Relaxed surfaces of Sr6NbO8 (Fm-3m)

Miller indices refer to the conventional cell with roughly a = 10.2 Å. A slab's termination, or an adsorbate's site, needn't be the most stable one. Unless it was free, the lattice is the bulk crystal's, which may come from another functional.

A (111) slab with N added as an adsorbate (1 N, 4 Nb, 32 O and 24 Sr atoms, net moment 1 μB), relaxed in RPBE with the first 41 atoms held:
61
Lattice="7.2481 0 0 0.0809 12.6012 0 0 0 27.2578" pbc="T T F"
Sr 3.253 4.116 6.527
Sr 5.34 1.015 6.627
Sr 1.451 7.423 6.621
O 3.286 6.218 7.84
O 6.951 0.174 8.064
O 4.937 2.978 8.191
O 3.605 0.485 8.309
O 7.224 6.776 8.346
O 1.43 9.204 8.261
O 2.119 3.058 8.403
O 5.727 9.308 8.471
Sr 1.715 11.616 9.007
Sr 5.376 5.365 9.214
Nb 3.522 2.114 9.445
Sr 7.222 2.166 9.353
Sr 3.6 8.425 9.353
Nb 7.16 8.495 9.421
Sr 1.772 5.34 9.549
Sr 5.459 11.57 9.465
O 5.028 1.292 10.61
O 1.445 7.592 10.61
O 2.032 1.249 10.67
O 3.584 3.917 10.67
O 5.696 7.55 10.67
O 7.248 10.218 10.67
O 7.208 4.24 10.897
O 3.624 10.541 10.897
Sr 3.543 0.048 12.379
Sr 1.751 3.198 12.379
Sr 5.375 3.198 12.379
Sr 7.208 6.348 12.379
Sr 1.792 9.499 12.379
Sr 5.416 9.499 12.379
O 3.543 2.156 13.861
O 7.208 8.456 13.861
O 7.167 2.479 14.088
O 1.471 5.147 14.088
O 5.722 5.104 14.148
O 3.584 8.779 14.088
O 2.139 11.405 14.148
O 5.135 11.447 14.088
Sr 5.341 1.023 15.238
Nb 7.161 4.247 15.311
Sr 1.807 7.439 15.273
Sr 3.621 4.22 15.365
Nb 3.551 10.491 15.375
Sr 7.22 10.582 15.437
Sr 1.712 1.003 15.567
Sr 5.316 7.394 15.724
O 2.136 9.672 16.337
O 5.79 3.364 16.357
O 3.635 12.212 16.399
O 0.043 5.909 16.466
O 5.084 9.757 16.463
O 1.392 3.433 16.574
O 3.366 6.206 16.711
O 6.934 0.122 16.837
Sr 1.759 5.332 18.022
Sr 5.074 11.687 18.248
Sr 6.784 2.121 18.281
N 5.137 1.214 19.473

A (111) slab with N added as an adsorbate (1 N, 4 Nb, 32 O and 24 Sr atoms, net moment 1 μB), relaxed in RPBE with the first 41 atoms held:
61
Lattice="7.2481 0 0 0.0809 12.6012 0 0 0 27.2578" pbc="T T F"
Sr 6.888 2.26 6.512
Sr 1.766 5.353 6.626
Sr 5.126 11.563 6.624
O 6.884 0.17 7.838
O 3.377 6.212 8.058
O 1.365 3.397 8.21
O 0.049 5.901 8.307
O 5.101 9.782 8.276
O 3.659 12.214 8.344
O 5.787 3.348 8.378
O 2.143 9.684 8.434
Sr 5.321 7.366 8.98
Sr 1.732 1.023 9.203
Sr 3.617 4.224 9.359
Nb 7.175 4.266 9.441
Nb 3.546 10.484 9.412
Sr 7.235 10.564 9.362
Sr 5.367 1.048 9.546
Sr 1.809 7.412 9.466
O 5.722 5.104 10.61
O 2.139 11.405 10.61
O 7.167 2.479 10.67
O 1.471 5.147 10.67
O 3.584 8.779 10.67
O 5.135 11.447 10.67
O 3.543 2.156 10.897
O 7.208 8.456 10.897
Sr 3.543 0.048 12.379
Sr 1.751 3.198 12.379
Sr 5.375 3.198 12.379
Sr 7.208 6.348 12.379
Sr 1.792 9.499 12.379
Sr 5.416 9.499 12.379
O 7.208 4.24 13.861
O 3.624 10.541 13.861
O 2.032 1.249 14.088
O 5.028 1.292 14.148
O 3.584 3.917 14.088
O 1.445 7.592 14.148
O 5.696 7.55 14.088
O 7.248 10.218 14.088
Sr 1.749 5.366 15.238
Nb 3.507 2.13 15.302
Sr 5.458 11.542 15.269
Sr 7.225 2.175 15.38
Sr 3.591 8.406 15.446
Nb 7.171 8.487 15.369
Sr 5.359 5.388 15.542
Sr 1.709 11.588 15.702
O 2.126 3.042 16.33
O 5.727 9.321 16.304
O 7.203 6.777 16.399
O 3.598 0.474 16.46
O 1.418 9.227 16.482
O 4.965 2.939 16.597
O 6.938 0.179 16.707
O 3.347 6.268 16.821
Sr 5.321 1.027 18.018
Sr 3.179 4.265 18.258
Sr 1.398 7.307 18.256
N 1.565 5.194 19.489

A (111) slab with N added as an adsorbate (1 N, 4 Nb, 32 O and 24 Sr atoms, net moment 0.1 μB), relaxed in RPBE with the first 41 atoms held:
61
Lattice="7.2481 0 0 0.0809 12.6012 0 0 0 27.2578" pbc="T T F"
Sr 6.888 2.26 6.512
Sr 1.766 5.353 6.626
Sr 5.126 11.563 6.624
O 6.884 0.17 7.838
O 3.377 6.212 8.058
O 1.365 3.397 8.21
O 0.049 5.901 8.307
O 5.101 9.782 8.276
O 3.659 12.214 8.344
O 5.787 3.348 8.378
O 2.143 9.684 8.434
Sr 5.321 7.366 8.98
Sr 1.732 1.023 9.203
Sr 3.617 4.224 9.359
Nb 7.175 4.266 9.441
Nb 3.546 10.484 9.412
Sr 7.235 10.564 9.362
Sr 5.367 1.048 9.546
Sr 1.809 7.412 9.466
O 5.722 5.104 10.61
O 2.139 11.405 10.61
O 7.167 2.479 10.67
O 1.471 5.147 10.67
O 3.584 8.779 10.67
O 5.135 11.447 10.67
O 3.543 2.156 10.897
O 7.208 8.456 10.897
Sr 3.543 0.048 12.379
Sr 1.751 3.198 12.379
Sr 5.375 3.198 12.379
Sr 7.208 6.348 12.379
Sr 1.792 9.499 12.379
Sr 5.416 9.499 12.379
O 7.208 4.24 13.861
O 3.624 10.541 13.861
O 2.032 1.249 14.088
O 5.028 1.292 14.148
O 3.584 3.917 14.088
O 1.445 7.592 14.148
O 5.696 7.55 14.088
O 7.248 10.218 14.088
Nb 3.519 2.119 15.308
Sr 5.437 5.288 15.334
Nb 7.099 8.485 15.293
Sr 5.434 11.544 15.282
Sr 7.241 2.145 15.402
Sr 1.747 5.419 15.403
Sr 3.528 8.356 15.679
Sr 1.699 11.581 15.704
O 5.701 9.322 16.311
O 3.588 0.474 16.44
O 2.136 3.055 16.385
O 7.099 6.798 16.375
O 1.325 9.255 16.513
O 4.97 2.931 16.576
O 6.94 0.162 16.695
O 3.786 6.042 16.734
N 2.695 6.459 17.651
Sr 5.318 0.982 18.077
Sr 3.353 4.171 18.203
Sr 0.896 7.684 18.268

A (111) slab with N added as an adsorbate (1 N, 4 Nb, 32 O and 24 Sr atoms, net moment 0.1 μB), relaxed in RPBE with the first 41 atoms held:
61
Lattice="7.2481 0 0 0.0809 12.6012 0 0 0 27.2578" pbc="T T F"
Sr 3.253 4.116 6.527
Sr 5.34 1.015 6.627
Sr 1.451 7.423 6.621
O 3.286 6.218 7.84
O 6.951 0.174 8.064
O 4.937 2.978 8.191
O 3.605 0.485 8.309
O 7.224 6.776 8.346
O 1.43 9.204 8.261
O 2.119 3.058 8.403
O 5.727 9.308 8.471
Sr 1.715 11.616 9.007
Sr 5.376 5.365 9.214
Nb 3.522 2.114 9.445
Sr 7.222 2.166 9.353
Sr 3.6 8.425 9.353
Nb 7.16 8.495 9.421
Sr 1.772 5.34 9.549
Sr 5.459 11.57 9.465
O 5.028 1.292 10.61
O 1.445 7.592 10.61
O 2.032 1.249 10.67
O 3.584 3.917 10.67
O 5.696 7.55 10.67
O 7.248 10.218 10.67
O 7.208 4.24 10.897
O 3.624 10.541 10.897
Sr 3.543 0.048 12.379
Sr 1.751 3.198 12.379
Sr 5.375 3.198 12.379
Sr 7.208 6.348 12.379
Sr 1.792 9.499 12.379
Sr 5.416 9.499 12.379
O 3.543 2.156 13.861
O 7.208 8.456 13.861
O 7.167 2.479 14.088
O 1.471 5.147 14.088
O 5.722 5.104 14.148
O 3.584 8.779 14.088
O 2.139 11.405 14.148
O 5.135 11.447 14.088
Sr 1.8 1.097 15.341
Nb 7.172 4.257 15.314
Sr 1.787 7.434 15.278
Nb 3.499 10.485 15.315
Sr 5.348 0.963 15.404
Sr 3.635 4.239 15.395
Sr 5.309 7.39 15.724
Sr 7.181 10.627 15.655
O 2.121 9.664 16.346
O 5.806 3.347 16.409
O 7.282 5.91 16.443
O 3.541 12.185 16.385
O 5.006 9.724 16.502
O 1.399 3.439 16.556
O 0.141 0.336 16.727
O 3.368 6.221 16.698
N 6.382 12.53 17.651
Sr 1.75 5.387 18.08
Sr 7.002 2.201 18.213
Sr 4.587 11.299 18.273

A (111) slab with N added as an adsorbate (1 N, 4 Nb, 32 O and 24 Sr atoms, net moment 0.9 μB), relaxed in RPBE with the first 41 atoms held:
61
Lattice="7.2481 0 0 0.0809 12.6012 0 0 0 27.2578" pbc="T T F"
Sr 3.253 4.116 6.527
Sr 5.34 1.015 6.627
Sr 1.451 7.423 6.621
O 3.286 6.218 7.84
O 6.951 0.174 8.064
O 4.937 2.978 8.191
O 3.605 0.485 8.309
O 7.224 6.776 8.346
O 1.43 9.204 8.261
O 2.119 3.058 8.403
O 5.727 9.308 8.471
Sr 1.715 11.616 9.007
Sr 5.376 5.365 9.214
Nb 3.522 2.114 9.445
Sr 7.222 2.166 9.353
Sr 3.6 8.425 9.353
Nb 7.16 8.495 9.421
Sr 1.772 5.34 9.549
Sr 5.459 11.57 9.465
O 5.028 1.292 10.61
O 1.445 7.592 10.61
O 2.032 1.249 10.67
O 3.584 3.917 10.67
O 5.696 7.55 10.67
O 7.248 10.218 10.67
O 7.208 4.24 10.897
O 3.624 10.541 10.897
Sr 3.543 0.048 12.379
Sr 1.751 3.198 12.379
Sr 5.375 3.198 12.379
Sr 7.208 6.348 12.379
Sr 1.792 9.499 12.379
Sr 5.416 9.499 12.379
O 3.543 2.156 13.861
O 7.208 8.456 13.861
O 7.167 2.479 14.088
O 1.471 5.147 14.088
O 5.722 5.104 14.148
O 3.584 8.779 14.088
O 2.139 11.405 14.148
O 5.135 11.447 14.088
Sr 5.396 1.05 15.212
Nb 7.145 4.292 15.269
Sr 1.809 7.391 15.298
Nb 3.547 10.475 15.338
Sr 7.247 10.565 15.376
Sr 3.632 4.131 15.558
Sr 1.821 1.028 15.66
Sr 5.315 7.363 15.764
O 2.147 9.68 16.324
O 5.827 3.332 16.39
O 7.274 5.922 16.446
O 3.704 12.167 16.432
O 1.336 3.441 16.468
O 5.119 9.752 16.476
O 3.384 6.224 16.724
O 6.88 0.123 16.936
N 2.196 2.879 17.631
Sr 1.806 5.326 18.129
Sr 5.17 11.501 18.111
Sr 7.059 2.196 18.196

A (111) slab (4 Nb, 32 O and 24 Sr atoms), relaxed in RPBE with the first 41 atoms held:
60
Lattice="7.2481 0 0 0.0809 12.6012 0 0 0 27.2578" pbc="T T F"
Sr 3.253 4.116 6.527
Sr 5.34 1.015 6.627
Sr 1.451 7.423 6.621
O 3.286 6.218 7.84
O 6.951 0.174 8.064
O 4.937 2.978 8.191
O 3.605 0.485 8.309
O 7.224 6.776 8.346
O 1.43 9.204 8.261
O 2.119 3.058 8.403
O 5.727 9.308 8.471
Sr 1.715 11.616 9.007
Sr 5.376 5.365 9.214
Nb 3.522 2.114 9.445
Sr 7.222 2.166 9.353
Sr 3.6 8.425 9.353
Nb 7.16 8.495 9.421
Sr 1.772 5.34 9.549
Sr 5.459 11.57 9.465
O 5.028 1.292 10.61
O 1.445 7.592 10.61
O 2.032 1.249 10.67
O 3.584 3.917 10.67
O 5.696 7.55 10.67
O 7.248 10.218 10.67
O 7.208 4.24 10.897
O 3.624 10.541 10.897
Sr 3.543 0.048 12.379
Sr 1.751 3.198 12.379
Sr 5.375 3.198 12.379
Sr 7.208 6.348 12.379
Sr 1.792 9.499 12.379
Sr 5.416 9.499 12.379
O 3.543 2.156 13.861
O 7.208 8.456 13.861
O 7.167 2.479 14.088
O 1.471 5.147 14.088
O 5.722 5.104 14.148
O 3.584 8.779 14.088
O 2.139 11.405 14.148
O 5.135 11.447 14.088
Sr 5.367 1.047 15.21
Nb 7.172 4.263 15.317
Sr 1.807 7.413 15.297
Nb 3.549 10.485 15.341
Sr 3.613 4.223 15.399
Sr 7.239 10.561 15.399
Sr 1.733 1.021 15.556
Sr 5.316 7.362 15.776
O 2.148 9.684 16.324
O 5.781 3.345 16.378
O 3.659 12.214 16.41
O 0.046 5.897 16.452
O 5.103 9.779 16.478
O 1.359 3.393 16.551
O 3.371 6.209 16.703
O 6.883 0.163 16.919
Sr 1.762 5.346 18.132
Sr 5.122 11.559 18.129
Sr 6.879 2.257 18.243
